Relaxed point defects in TiGeO4 (Cmmm)

Each is one defect in a periodic cell, named by the atoms that it adds and removes. Nearby atoms may have rearranged, and its site needn't be the most stable one. Unless it was free, the lattice is the bulk crystal's, which may come from another functional.

Mn in place of one Ti atom (Ge13MnO52Ti12, charge +3, atomic moments summing to 2.1 μB), loosely relaxed in r2SCAN:
78
Lattice="-6.3837 6.4195 2.8941 3.1919 3.2098 8.6823 3.1919 9.6293 0" pbc="T T T"
O -1.901 3.186 1.436
O -1.282 6.426 1.44
O 1.289 6.413 1.432
Ge 0.017 9.628 1.44
O 1.935 9.638 1.404
Ge 0.004 3.193 1.459
O 0.015 1.983 2.901
O -0.005 4.432 2.893
O -3.167 5.193 2.89
Mn -6.38 6.418 2.893
Ti 0 6.413 2.896
O 3.181 7.645 2.896
O -3.193 7.652 2.891
O 0.03 8.403 2.886
Ti -3.176 9.627 2.89
Ti 3.2 9.629 2.864
O 0.009 10.856 2.888
O -3.174 11.649 2.892
Ti 0.015 12.84 2.893
O -3.206 14.127 2.893
Ge 0.01 3.209 4.35
O -5.117 6.406 4.305
Ge -3.206 6.42 4.328
O -1.282 6.432 4.339
O 1.283 6.408 4.339
O -4.474 9.636 4.334
O -1.901 9.625 4.341
Ge 0.012 9.628 4.335
O 1.918 9.642 4.332
O 1.29 12.829 4.345
Ge -3.191 12.853 4.349
O -1.284 12.856 4.332
O 1.916 3.222 4.353
O 0.003 4.435 5.799
Ti -0.002 6.419 5.785
O -3.214 7.646 5.775
O 3.185 7.644 5.791
O 0.015 8.402 5.788
Ti -3.19 9.629 5.796
Ti 3.197 9.628 5.778
O -0.009 10.855 5.786
O -3.179 11.613 5.782
O 3.22 11.611 5.799
Ti 0.008 12.838 5.788
O 0.003 14.822 5.776
O -1.284 6.428 7.229
O 1.289 6.401 7.241
Ge 3.197 6.404 7.224
O -1.911 9.615 7.242
Ge -0.006 9.629 7.239
O 1.907 9.632 7.233
O 4.48 9.622 7.239
Ge -3.189 12.838 7.234
O -1.277 12.85 7.235
O 1.288 12.825 7.235
Ge 3.213 12.837 7.246
O -1.91 16.035 7.221
Ge -0.004 16.048 7.225
O 1.932 3.219 7.269
O 3.212 5.129 8.68
Ti -0.009 6.417 8.681
O 3.18 7.608 8.682
O -0.002 8.4 8.686
Ti -3.194 9.628 8.71
Ti 3.183 9.63 8.684
O -0.024 10.854 8.687
O -3.175 11.613 8.677
O 3.2 11.604 8.683
Ti 0.007 12.844 8.678
O 3.173 14.064 8.684
O 0.011 14.825 8.681
O -0.009 17.274 8.673
Ge -0.01 9.629 10.133
O -1.283 12.845 10.141
O 1.288 12.832 10.134
Ge 0.002 16.064 10.115
O 1.907 16.072 10.138
O -1.928 9.617 10.17

Mn in place of one Ti atom (Ge13MnO52Ti12, charge +1, atomic moments summing to 2 μB), loosely relaxed in r2SCAN:
78
Lattice="-6.3837 6.4195 2.8941 3.1919 3.2098 8.6823 3.1919 9.6293 0" pbc="T T T"
O -1.908 3.201 1.444
Ge 0.005 3.178 1.447
O -1.282 6.415 1.443
O 1.28 6.411 1.443
Ge 0.017 9.624 1.44
O 1.937 9.631 1.406
O 0.012 1.979 2.901
O 0 4.426 2.891
O -3.177 5.194 2.891
Mn -6.38 6.419 2.893
Ti 0.001 6.407 2.893
O -3.186 7.656 2.891
O 3.188 7.65 2.897
O 0.021 8.4 2.886
Ti -3.186 9.641 2.891
Ti 3.196 9.63 2.868
O 0.015 10.853 2.886
O -3.185 11.647 2.891
Ti 0.005 12.84 2.892
O -3.195 14.11 2.892
Ge 0.008 3.209 4.349
O -5.123 6.416 4.301
Ge -3.203 6.424 4.33
O -1.281 6.422 4.34
O 1.282 6.412 4.338
O -4.465 9.636 4.341
O -1.905 9.633 4.339
Ge 0.008 9.627 4.335
O 1.919 9.633 4.331
O -1.275 12.843 4.339
O 1.289 12.833 4.344
Ge -3.188 12.869 4.338
O 1.919 3.217 4.351
O 0.012 4.433 5.797
Ti 0.001 6.421 5.787
O -3.208 7.647 5.778
O 3.189 7.637 5.793
O 0.007 8.404 5.786
Ti -3.19 9.638 5.792
Ti 3.194 9.619 5.782
O -0.001 10.853 5.788
O -3.183 11.62 5.781
O 3.214 11.609 5.796
Ti 0.006 12.836 5.787
O -0.005 14.825 5.777
O -1.282 6.424 7.23
O 1.281 6.414 7.235
Ge 3.194 6.388 7.236
O -1.912 9.624 7.243
Ge -0.002 9.63 7.239
O 1.911 9.624 7.235
O 4.471 9.621 7.233
Ge -3.189 12.838 7.234
O -1.276 12.845 7.236
O 1.288 12.835 7.234
Ge 3.209 12.834 7.243
O -1.913 16.04 7.223
Ge -0.002 16.049 7.226
O 5.129 12.841 7.274
O 3.201 5.146 8.682
Ti 0.001 6.417 8.682
O 3.191 7.611 8.683
O -0.009 8.404 8.688
Ti -3.189 9.628 8.705
Ti 3.193 9.617 8.683
O -0.015 10.856 8.688
O -3.182 11.607 8.677
O 3.192 11.602 8.682
Ti 0.005 12.85 8.681
O 3.183 14.063 8.682
O 0.006 14.831 8.683
O -0.005 17.279 8.673
Ge -0.01 9.634 10.135
O -1.275 12.846 10.131
O 1.289 12.842 10.131
Ge 0.001 16.079 10.126
O 1.914 16.056 10.13
O -1.931 9.626 10.167

Mn in place of one Ti atom (Ge13MnO52Ti12, charge -1, atomic moments summing to 3.9 μB), loosely relaxed in r2SCAN:
78
Lattice="-6.3837 6.4195 2.8941 3.1919 3.2098 8.6823 3.1919 9.6293 0" pbc="T T T"
O -1.916 3.223 1.448
Ge 0.008 3.218 1.432
O -1.285 6.426 1.446
O 1.269 6.411 1.45
Ge 0.015 9.628 1.442
O 1.914 9.63 1.452
Ti 3.193 9.63 2.838
O 0.003 1.993 2.887
O -0.002 4.438 2.891
O -3.195 5.189 2.896
Mn -6.381 6.419 2.893
Ti -0.006 6.417 2.879
O -3.196 7.637 2.897
O 3.194 7.637 2.892
O 0.007 8.404 2.891
Ti -3.183 9.624 2.913
O 0.008 10.853 2.891
O -3.188 11.573 2.895
Ti 0.001 12.837 2.894
O -3.191 13.993 2.897
Ge 0.01 3.209 4.337
O 1.915 3.211 4.333
Ge -3.203 6.417 4.342
O -1.282 6.418 4.34
O 1.275 6.419 4.338
O -4.458 9.636 4.347
O -1.9 9.621 4.343
Ge 0.007 9.628 4.341
O 1.91 9.629 4.344
Ge -3.191 12.828 4.334
O -1.267 12.823 4.346
O 1.286 12.84 4.339
O -1.909 16.046 4.352
O 0.006 4.438 5.784
Ti -0.003 6.421 5.781
O -3.193 7.641 5.791
O 3.193 7.647 5.783
O 0.002 8.401 5.786
Ti -3.186 9.628 5.817
Ti 3.192 9.628 5.757
O 0.004 10.856 5.788
O -3.187 11.609 5.791
O 3.2 11.615 5.784
Ti 0.009 12.836 5.792
O 0.001 14.82 5.79
O 1.914 3.211 7.223
O -1.28 6.417 7.234
O 1.273 6.434 7.228
Ge 3.197 6.429 7.241
O -1.903 9.628 7.23
Ge 0 9.63 7.233
O 1.907 9.636 7.231
O 4.464 9.621 7.227
Ge -3.189 12.838 7.233
O -1.269 12.838 7.236
O 1.288 12.84 7.234
Ge 3.208 12.84 7.231
O -1.909 16.046 7.24
Ge -0.004 16.048 7.239
O 3.196 5.263 8.678
Ti 0.005 6.42 8.679
O 3.194 7.684 8.678
O -0.002 8.404 8.683
Ti -3.187 9.628 8.736
Ti 3.19 9.634 8.661
O -0.001 10.853 8.683
O -3.187 11.621 8.681
O 3.203 11.62 8.677
Ti 0.012 12.84 8.695
O 3.201 14.067 8.678
O 0.008 14.818 8.683
O 0.004 17.265 8.686
O -1.908 9.628 10.122
Ge -0.009 9.629 10.132
O -1.263 12.846 10.124
O 1.291 12.831 10.128
Ge -0.002 16.04 10.141
O 1.923 16.034 10.126

Mn in place of one Ti atom (Ge32MnO128Ti31, atomic moments summing to 2.9 μB), relaxed in r2SCAN:
192
Lattice="0 12.839 0 0 6.4195 -11.5764 -12.7674 6.4195 0" pbc="T T T"
O -1.258 6.42 -10.167
O -11.509 12.839 -10.167
Ge -6.384 9.629 -10.129
O -4.47 9.63 -10.128
O -1.912 9.624 -10.13
Ge 0 9.608 -10.13
Ge -9.587 12.84 -10.138
O -7.667 12.839 -10.128
O -5.107 12.838 -10.13
Ge -3.194 12.839 -10.129
O -1.277 12.839 -10.133
O -10.855 16.046 -10.13
Ge -6.384 16.049 -10.129
O -4.47 16.047 -10.128
O -8.297 16.05 -10.128
O -1.913 16.052 -10.13
Ge -0.001 16.07 -10.13
O -11.49 19.259 -10.133
Ge -9.574 19.259 -10.129
O -7.661 19.26 -10.129
O -5.101 19.259 -10.128
Ge -3.181 19.258 -10.137
O -10.855 22.473 -10.131
O -8.298 22.468 -10.129
Ti 0 6.42 -8.711
O -3.176 7.642 -8.69
O -6.384 8.404 -8.682
O 0 8.403 -8.678
Ti -9.578 9.63 -8.684
Ti -3.19 9.629 -8.683
O -6.384 10.855 -8.683
O -0.001 10.851 -8.686
O -9.592 11.617 -8.689
O -3.19 11.613 -8.682
Ti -6.387 12.839 -8.684
Ti 0 12.839 -8.678
O -9.592 14.062 -8.69
O -3.19 14.063 -8.682
O -6.384 14.823 -8.682
O 0.001 14.827 -8.686
Ti -3.19 16.047 -8.683
Ti -9.577 16.05 -8.683
O -6.383 17.274 -8.682
O 0 17.275 -8.679
O -9.578 18.034 -8.682
O -3.176 18.035 -8.689
Ti -6.381 19.258 -8.683
O -9.578 20.485 -8.683
Ge -3.186 6.419 -7.239
O -1.276 6.42 -7.245
O -10.854 9.629 -7.235
O -8.298 9.632 -7.237
Ge -6.384 9.629 -7.236
O -4.47 9.627 -7.237
O -1.913 9.63 -7.235
Ge 0 9.633 -7.235
O -11.492 12.838 -7.245
Ge -9.581 12.84 -7.239
O -7.667 12.839 -7.236
O -5.105 12.839 -7.235
Ge -3.191 12.839 -7.234
O -1.278 12.84 -7.232
O -8.298 16.047 -7.236
Ge -6.383 16.049 -7.235
O -1.913 16.046 -7.234
Ge 0 16.045 -7.235
O -10.854 16.051 -7.234
O -4.47 16.051 -7.236
O -11.489 19.259 -7.233
Ge -9.576 19.259 -7.234
O -7.662 19.259 -7.235
O -5.101 19.258 -7.236
O -0.001 4.434 -5.791
O -3.189 5.194 -5.79
Ti -6.384 6.419 -5.788
Ti 0 6.419 -5.799
O -3.19 7.644 -5.791
O -6.384 8.404 -5.788
O 0.001 8.404 -5.79
Ti -9.576 9.63 -5.788
Ti -3.192 9.629 -5.788
O -6.384 10.854 -5.789
O -0.001 10.855 -5.786
O -9.578 11.615 -5.79
O -3.189 11.614 -5.786
Ti -6.384 12.839 -5.788
Ti 0 12.84 -5.777
O -9.578 14.064 -5.79
O -3.19 14.063 -5.786
O -6.384 14.824 -5.788
O 0.001 14.824 -5.786
Ti -9.576 16.049 -5.788
Ti -3.192 16.048 -5.788
O -6.384 17.274 -5.788
O -9.578 18.034 -5.786
O -9.578 20.484 -5.786
Ge 0 3.213 -4.341
O -7.667 6.42 -4.34
O -5.105 6.419 -4.341
Ge -3.191 6.419 -4.342
O -1.278 6.419 -4.344
O -10.855 9.632 -4.342
O -8.298 9.627 -4.34
Ge -6.384 9.629 -4.341
O -4.47 9.631 -4.34
O -1.913 9.627 -4.342
Ge 0 9.626 -4.341
O -11.489 12.839 -4.344
Ge -9.577 12.84 -4.342
O -7.662 12.84 -4.341
O -5.101 12.839 -4.34
Ge -3.187 12.838 -4.337
O -1.276 12.84 -4.332
O -10.855 16.048 -4.341
Ge -6.384 16.049 -4.341
O -4.47 16.046 -4.339
O -1.913 16.049 -4.341
O -8.298 16.051 -4.339
O -11.492 19.259 -4.332
Ge -9.581 19.259 -4.337
O 0 1.984 -2.897
Ti -3.19 3.209 -2.893
O -0.001 4.431 -2.89
O -3.19 5.194 -2.893
Ti -6.387 6.42 -2.893
Ti 0 6.419 -2.899
O -9.592 7.643 -2.887
O -3.19 7.644 -2.894
O -6.385 8.404 -2.894
O 0.001 8.407 -2.89
Ti -9.578 9.631 -2.893
Ti -3.19 9.628 -2.893
O -6.383 10.855 -2.895
O 0 10.856 -2.898
O -9.578 11.615 -2.894
O -3.176 11.616 -2.886
Ti -6.381 12.839 -2.893
Ti 0 12.839 -2.865
O -9.578 14.065 -2.894
O -3.176 14.061 -2.887
O -6.383 14.823 -2.894
Ti -9.578 16.049 -2.893
O -6.384 17.274 -2.894
O -9.592 18.036 -2.886
O -4.47 3.21 -1.447
O -1.912 3.205 -1.446
Ge 0 3.188 -1.446
Ge -9.586 6.42 -1.439
O -7.667 6.419 -1.448
O -5.107 6.418 -1.447
Ge -3.193 6.419 -1.447
O -1.277 6.419 -1.443
O -10.855 9.627 -1.446
O -8.297 9.631 -1.448
Ge -6.384 9.629 -1.447
O -4.47 9.628 -1.448
O -1.912 9.632 -1.446
Ge 0 9.651 -1.447
O -11.49 12.839 -1.443
Ge -9.574 12.84 -1.447
O -7.661 12.84 -1.446
O -5.101 12.839 -1.448
Ge -3.181 12.838 -1.438
O -1.258 12.839 -1.409
O -8.297 16.048 -1.448
Ge -6.384 16.049 -1.447
O -10.855 16.054 -1.446
O -11.509 19.258 -1.41
Mn 0 0 0
O 0.001 1.938 0.001
Ti -3.192 3.209 0.001
O -6.385 4.435 0
O -0.001 4.408 0
O -9.572 5.193 0
O -3.191 5.193 0
Ti -6.389 6.42 0
Ti 0 6.42 0
O -9.572 7.647 0
O -3.192 7.644 0
O -6.385 8.404 0
O 0.001 8.431 0
Ti -9.575 9.63 0
Ti -3.192 9.628 0
O -6.383 10.854 0
O -0.001 10.901 -0.001
O -9.576 11.615 0.001
O -3.195 11.612 0.001
Ti -6.379 12.839 0
O -9.576 14.065 0
O -3.196 14.066 0
O -6.383 14.824 0
Ti -9.576 16.049 -0.001

Au in place of one Ti atom (AuGe13O52Ti12, charge -1), loosely relaxed in r2SCAN:
78
Lattice="-6.3837 6.4195 2.8941 3.1919 3.2098 8.6823 3.1919 9.6293 0" pbc="T T T"
O -1.239 6.412 1.447
O -1.916 3.2 1.467
Ge -0.009 3.222 1.466
O 1.292 6.425 1.46
Ge -0.093 9.635 1.48
O 1.689 9.636 1.802
O 0.007 1.998 2.904
O -0.002 4.447 2.902
O -3.197 5.199 2.875
Au -6.38 6.417 2.893
Ti 0.025 6.44 2.889
O -3.195 7.635 2.874
O 3.193 7.637 2.906
O -0.117 8.385 2.944
Ti -3.219 9.62 2.936
Ti 3.1 9.634 2.857
O -0.126 10.882 2.945
O -3.181 11.614 2.894
Ti -0.018 12.833 2.902
O -3.18 14.024 2.891
Ge 0.019 3.214 4.346
O 1.919 3.213 4.324
Ge -3.191 6.415 4.326
O -1.285 6.394 4.348
O 1.28 6.426 4.344
O -4.487 9.638 4.332
O -1.945 9.625 4.342
O 1.284 12.838 4.333
Ge -0.033 9.632 4.357
O 1.883 9.635 4.403
Ge -3.183 12.833 4.356
O -1.277 12.862 4.362
O -1.891 16.049 4.405
Ti 3.218 9.639 5.736
O 0.001 4.436 5.789
Ti -0.017 6.411 5.779
O -3.192 7.639 5.78
O 3.196 7.647 5.784
O 0.003 8.394 5.786
Ti -3.21 9.619 5.838
O 0.004 10.862 5.788
O -3.191 11.609 5.79
O 3.199 11.619 5.794
Ti 0.022 12.846 5.795
O 0.006 14.82 5.785
O 1.897 3.208 7.168
O -1.277 6.419 7.241
O 1.284 6.394 7.213
Ge 3.19 6.424 7.219
O -1.877 9.622 7.17
Ge 0.039 9.625 7.217
O 1.952 9.632 7.232
O 4.492 9.619 7.242
Ge -3.188 12.839 7.233
O -1.274 12.831 7.23
Ge 3.197 12.843 7.249
O 1.291 12.863 7.226
Ge -0.012 16.043 7.227
O -1.912 16.044 7.251
O 0.132 8.375 8.629
Ti 3.224 9.637 8.638
O 0.125 10.873 8.629
O 3.185 5.232 8.685
Ti 0.024 6.426 8.671
O 3.187 7.643 8.681
Ti -3.094 9.624 8.717
O -3.188 11.62 8.668
O 3.202 11.621 8.7
Ti -0.018 12.817 8.685
O 3.204 14.059 8.7
O 0.009 14.811 8.673
O 0 17.259 8.67
O -1.685 9.623 9.772
Ge 0.098 9.623 10.093
O -1.286 12.831 10.115
O 1.244 12.844 10.127
Ge 0.016 16.036 10.109
O 1.922 16.057 10.107

Au in place of one Ti atom (AuGe32O128Ti31, charge +1), loosely relaxed in r2SCAN:
192
Lattice="0 12.839 0 0 6.4195 -11.5764 -12.7674 6.4195 0" pbc="T T T"
O -1.3 6.42 -10.07
Ge -6.384 9.629 -10.13
O -4.467 9.626 -10.131
O -1.908 9.629 -10.126
Ge -0.002 9.64 -10.098
O -11.467 12.842 -10.07
Ge -9.542 12.839 -10.135
O -7.653 12.839 -10.133
O -5.101 12.839 -10.129
Ge -3.193 12.839 -10.13
O -1.276 12.84 -10.135
O -10.862 16.048 -10.127
O -8.301 16.046 -10.132
Ge -6.384 16.049 -10.13
O -1.906 16.049 -10.126
Ge 0.001 16.037 -10.098
O -4.467 16.052 -10.131
O -11.493 19.259 -10.135
Ge -9.576 19.259 -10.13
O -7.667 19.259 -10.129
O -5.115 19.259 -10.132
Ge -3.227 19.259 -10.133
O -10.86 22.469 -10.126
O -8.301 22.472 -10.131
O -3.191 7.641 -8.681
O -6.386 8.404 -8.683
O -0.001 8.406 -8.669
Ti -9.575 9.629 -8.68
Ti -3.193 9.63 -8.68
O -6.383 10.855 -8.684
O -0.001 10.863 -8.671
O -9.578 11.618 -8.682
O -3.19 11.614 -8.683
Ti -6.377 12.839 -8.68
Ti 0 12.839 -8.685
O -9.578 14.061 -8.683
O -3.19 14.064 -8.684
O -6.382 14.824 -8.684
O 0 14.816 -8.67
Ti -9.575 16.05 -8.681
Ti -3.193 16.048 -8.681
O -6.386 17.274 -8.684
O 0 17.272 -8.671
O -9.578 18.034 -8.683
O -3.19 18.037 -8.681
Ti -6.391 19.259 -8.679
O -9.578 20.484 -8.684
Ti -0.001 6.419 -8.611
Ge -3.204 6.42 -7.231
O -1.283 6.42 -7.216
O -10.855 9.63 -7.234
O -8.297 9.631 -7.237
Ge -6.384 9.63 -7.235
O -4.471 9.628 -7.236
O -1.913 9.629 -7.233
Ge 0 9.631 -7.227
O -11.486 12.84 -7.216
Ge -9.564 12.84 -7.232
O -7.659 12.839 -7.237
O -5.106 12.839 -7.235
Ge -3.197 12.839 -7.236
O -1.283 12.839 -7.241
O -10.855 16.049 -7.234
O -8.297 16.047 -7.237
Ge -6.384 16.049 -7.236
O -1.913 16.049 -7.234
Ge 0 16.047 -7.227
O -4.47 16.051 -7.237
O -11.485 19.259 -7.241
Ge -9.57 19.259 -7.236
O -7.662 19.259 -7.235
O -5.109 19.259 -7.238
O -0.001 4.439 -5.788
O -3.194 5.194 -5.786
Ti -6.384 6.42 -5.788
Ti 0 6.42 -5.753
O -3.195 7.645 -5.787
O -6.384 8.404 -5.788
O 0 8.401 -5.787
Ti -9.574 9.63 -5.788
Ti -3.194 9.63 -5.788
O -6.384 10.855 -5.788
O -0.001 10.858 -5.789
O -9.573 11.614 -5.787
O -3.194 11.614 -5.79
Ti -6.384 12.839 -5.788
Ti 0 12.839 -5.824
O -9.574 14.064 -5.787
O -3.195 14.064 -5.79
O -6.384 14.823 -5.788
O 0 14.82 -5.789
Ti -9.574 16.049 -5.789
Ti -3.194 16.049 -5.789
O -6.384 17.275 -5.789
O -9.573 18.033 -5.79
O -9.574 20.484 -5.79
Ge -0.001 3.212 -4.35
O -1.283 12.839 -4.361
O -11.486 19.258 -4.361
O -7.66 6.419 -4.339
O -5.106 6.419 -4.342
Ge -3.198 6.42 -4.341
O -1.283 6.42 -4.335
O -10.855 9.63 -4.343
O -8.298 9.628 -4.34
Ge -6.384 9.629 -4.341
O -4.471 9.631 -4.339
O -1.913 9.63 -4.343
Ge 0 9.628 -4.349
O -11.485 12.839 -4.336
Ge -9.57 12.839 -4.341
O -7.662 12.839 -4.341
O -5.109 12.839 -4.339
Ge -3.204 12.839 -4.345
O -10.855 16.049 -4.343
Ge -6.384 16.049 -4.341
O -4.471 16.047 -4.34
O -1.913 16.049 -4.343
O -8.297 16.05 -4.34
Ge -9.565 19.259 -4.346
Ti -0.001 12.84 -2.965
O 0 1.987 -2.906
Ti -3.193 3.211 -2.896
O -0.001 4.443 -2.906
O -3.19 5.195 -2.893
Ti -6.377 6.42 -2.897
Ti 0 6.42 -2.892
O -9.578 7.641 -2.895
O -3.19 7.645 -2.893
O -6.382 8.404 -2.893
O 0 8.396 -2.905
Ti -9.575 9.63 -2.896
Ti -3.192 9.629 -2.896
O -6.386 10.855 -2.893
O 0 10.853 -2.907
O -9.578 11.614 -2.893
O -3.19 11.617 -2.894
Ti -6.391 12.839 -2.897
O -9.578 14.064 -2.893
O -3.191 14.061 -2.895
O -6.386 14.824 -2.893
Ti -9.575 16.048 -2.897
O -6.382 17.274 -2.893
O -9.577 18.037 -2.895
O -1.908 3.21 -1.45
Ge -0.001 3.221 -1.478
O -10.862 9.629 -1.45
O -1.301 12.837 -1.507
Ge -12.766 16.039 -1.479
O -10.86 16.05 -1.451
O -11.468 19.259 -1.508
O -4.467 3.207 -1.446
Ge -9.542 6.419 -1.444
O -7.653 6.419 -1.445
O -5.101 6.419 -1.448
Ge -3.192 6.42 -1.447
O -1.275 6.42 -1.442
O -8.301 9.626 -1.446
Ge -6.384 9.629 -1.447
O -4.466 9.632 -1.445
O -1.906 9.63 -1.45
O -11.493 12.839 -1.442
Ge -9.575 12.839 -1.447
O -7.667 12.839 -1.448
O -5.115 12.839 -1.444
Ge -3.226 12.839 -1.442
Ge -6.384 16.049 -1.447
O -8.301 16.052 -1.446
Au 0 0.001 -0.002
O -0.001 1.988 0
Ti -3.192 3.213 0
O -6.38 4.435 0
O -0.001 4.405 0
O -9.587 5.198 0
O -3.189 5.194 0
Ti -6.369 6.42 0
Ti 0 6.419 0
O -9.585 7.643 -0.002
O -3.189 7.645 -0.001
O -6.38 8.404 0
O 0 8.434 -0.001
Ti -9.577 9.633 0
Ti -3.191 9.626 0
O -6.388 10.855 0
O 0 10.851 0
O -9.579 11.614 0
O -3.182 11.616 0.001
Ti -6.399 12.839 0
O -9.579 14.065 0
O -3.182 14.061 0
O -6.387 14.824 0
Ti -9.576 16.046 0

Au in place of one Ti atom (AuGe32O128Ti31, atomic moments summing to 1 μB), relaxed in r2SCAN:
192
Lattice="0 12.839 0 0 6.4195 -11.5764 -12.7674 6.4195 0" pbc="T T T"
Ti -3.189 9.631 -11.573
O -3.189 11.614 -11.572
Ti -6.365 12.838 -11.571
O -3.19 14.064 -11.572
Ti -3.19 16.048 -11.573
O -3.186 18.033 -11.566
O -3.185 20.483 -11.566
Ge -6.385 9.629 -10.13
O -4.472 9.63 -10.131
O -1.914 9.63 -10.12
Ge -0.002 9.643 -10.11
O -11.468 12.84 -10.07
Ge -9.554 12.838 -10.146
O -7.657 12.839 -10.135
O -5.101 12.839 -10.124
Ge -3.189 12.839 -10.124
O -1.277 12.839 -10.131
O -8.298 16.045 -10.133
Ge -6.385 16.048 -10.13
O -4.472 16.048 -10.131
O -1.914 16.048 -10.12
Ge -0.002 16.033 -10.109
O -10.856 16.055 -10.129
O -11.491 19.258 -10.132
Ge -9.581 19.258 -10.133
O -7.671 19.258 -10.129
O -5.125 19.258 -10.134
Ge -3.245 19.259 -10.113
O -10.856 22.46 -10.128
O -8.299 22.471 -10.134
O -1.39 6.42 -9.947
Ti -0.041 6.419 -8.662
O -3.246 7.65 -8.656
O -6.386 8.404 -8.682
Ti -9.576 9.63 -8.684
Ti -3.199 9.625 -8.676
O -6.386 10.855 -8.684
O -0.001 10.86 -8.674
O -9.581 11.617 -8.689
O -3.193 11.613 -8.679
Ti -6.385 12.839 -8.677
Ti 0 12.839 -8.68
O -9.58 14.06 -8.69
O -3.193 14.065 -8.679
O -12.765 14.831 -8.675
O -6.385 14.822 -8.683
O -0.001 14.817 -8.673
Ti -9.576 16.048 -8.684
Ti -3.199 16.052 -8.677
O -6.386 17.273 -8.682
O -9.576 18.032 -8.686
O -3.246 18.027 -8.656
Ti -6.397 19.258 -8.676
O -9.577 20.484 -8.687
O -12.764 23.685 -8.675
Ge -3.208 6.419 -7.219
O -1.295 6.419 -7.2
O -10.852 9.629 -7.236
O -8.296 9.633 -7.239
Ge -6.385 9.631 -7.234
O -4.475 9.641 -7.227
O -1.916 9.625 -7.233
Ge 0 9.627 -7.229
O -11.494 12.839 -7.215
Ge -9.584 12.839 -7.238
O -7.665 12.839 -7.236
O -5.107 12.839 -7.235
Ge -3.193 12.838 -7.233
O -1.282 12.839 -7.244
O -10.853 16.048 -7.236
O -8.296 16.044 -7.239
Ge -6.385 16.047 -7.234
O -4.475 16.037 -7.227
Ge 0 16.05 -7.229
O -1.916 16.052 -7.234
O -11.488 19.258 -7.242
Ge -9.579 19.258 -7.241
O -7.666 19.258 -7.236
O -5.119 19.258 -7.231
O 0 4.434 -5.785
O -3.201 5.192 -5.777
Ti -6.384 6.419 -5.788
O -3.202 7.647 -5.777
O -6.384 8.405 -5.788
O 0.001 8.404 -5.784
Ti -9.574 9.63 -5.79
Ti -3.194 9.63 -5.785
O -6.384 10.857 -5.788
O -0.002 10.854 -5.791
O -9.576 11.614 -5.79
O -3.191 11.614 -5.785
Ti -12.76 12.838 -5.782
Ti -6.384 12.839 -5.788
Ti -0.008 12.839 -5.794
O -9.577 14.063 -5.791
O -3.192 14.063 -5.786
O -6.384 14.82 -5.788
O -0.001 14.824 -5.791
Ti -9.574 16.047 -5.791
Ti -3.194 16.047 -5.786
O -6.384 17.272 -5.788
O -9.566 18.031 -5.799
O -9.567 20.486 -5.799
O -1.274 12.839 -4.36
O -11.473 19.258 -4.375
Ge -9.56 19.258 -4.357
Ge -0.001 3.208 -4.346
O -7.649 6.42 -4.345
O -5.102 6.419 -4.34
Ge -3.189 6.419 -4.334
O -1.28 6.42 -4.334
O -10.852 9.625 -4.343
O -8.293 9.641 -4.348
Ge -6.383 9.631 -4.342
O -4.472 9.634 -4.337
O -1.915 9.629 -4.339
Ge -0.001 9.631 -4.346
O -11.486 12.838 -4.332
Ge -9.575 12.839 -4.342
O -7.661 12.839 -4.34
O -5.103 12.838 -4.34
Ge -3.184 12.839 -4.338
O -8.293 16.036 -4.348
Ge -6.383 16.046 -4.341
O -4.472 16.044 -4.337
O -1.916 16.048 -4.34
O -10.852 16.053 -4.343
O -0.004 1.993 -2.901
Ti -3.192 3.209 -2.892
O 0 4.441 -2.903
O -3.191 5.193 -2.889
Ti -6.371 6.419 -2.9
Ti -0.001 6.419 -2.897
O -9.522 7.65 -2.92
O -3.192 7.645 -2.889
O -6.382 8.404 -2.893
O 0 8.398 -2.902
Ti -9.569 9.625 -2.899
Ti -3.192 9.63 -2.892
O -0.003 10.847 -2.901
O -6.383 10.856 -2.893
O -9.575 11.613 -2.897
O -3.187 11.617 -2.886
Ti -6.383 12.839 -2.899
O -9.575 14.065 -2.897
O -3.187 14.06 -2.887
O -6.382 14.822 -2.892
Ti -9.569 16.052 -2.899
O -6.382 17.273 -2.894
O -9.521 18.028 -2.92
Ti -12.727 19.259 -2.914
O -11.378 19.258 -1.629
Ge -9.523 6.419 -1.462
Ge -12.766 9.644 -1.467
O -10.854 9.63 -1.456
Ge -9.579 12.839 -1.452
O -7.667 12.839 -1.452
O -1.301 12.837 -1.506
Ge -12.766 16.034 -1.467
O -10.854 16.048 -1.456
O -4.469 3.206 -1.442
O -1.912 3.217 -1.448
O -7.643 6.419 -1.442
O -5.097 6.419 -1.447
Ge -3.187 6.419 -1.443
O -1.277 6.42 -1.444
O -8.296 9.63 -1.445
Ge -6.383 9.629 -1.446
O -4.47 9.632 -1.443
O -1.912 9.622 -1.447
O -11.491 12.838 -1.445
O -5.111 12.838 -1.441
Ge -3.214 12.839 -1.431
O -8.296 16.048 -1.445
Ge -6.383 16.048 -1.446
Au 0.001 0.001 0
O 0 2.029 0
O -6.381 4.436 0
O 0 4.429 0
O -9.583 5.193 -0.01
Ti 0 6.419 0
O -9.582 7.644 -0.01
O -6.381 8.403 0
O -0.001 8.41 0
Ti -9.579 9.63 -0.003
O 0 10.809 0.001
O -6.387 10.855 0
O -9.578 11.614 -0.004
Ti -6.403 12.839 -0.005
O -9.579 14.064 -0.004
O -6.387 14.822 0.001
Ti -9.578 16.046 -0.004
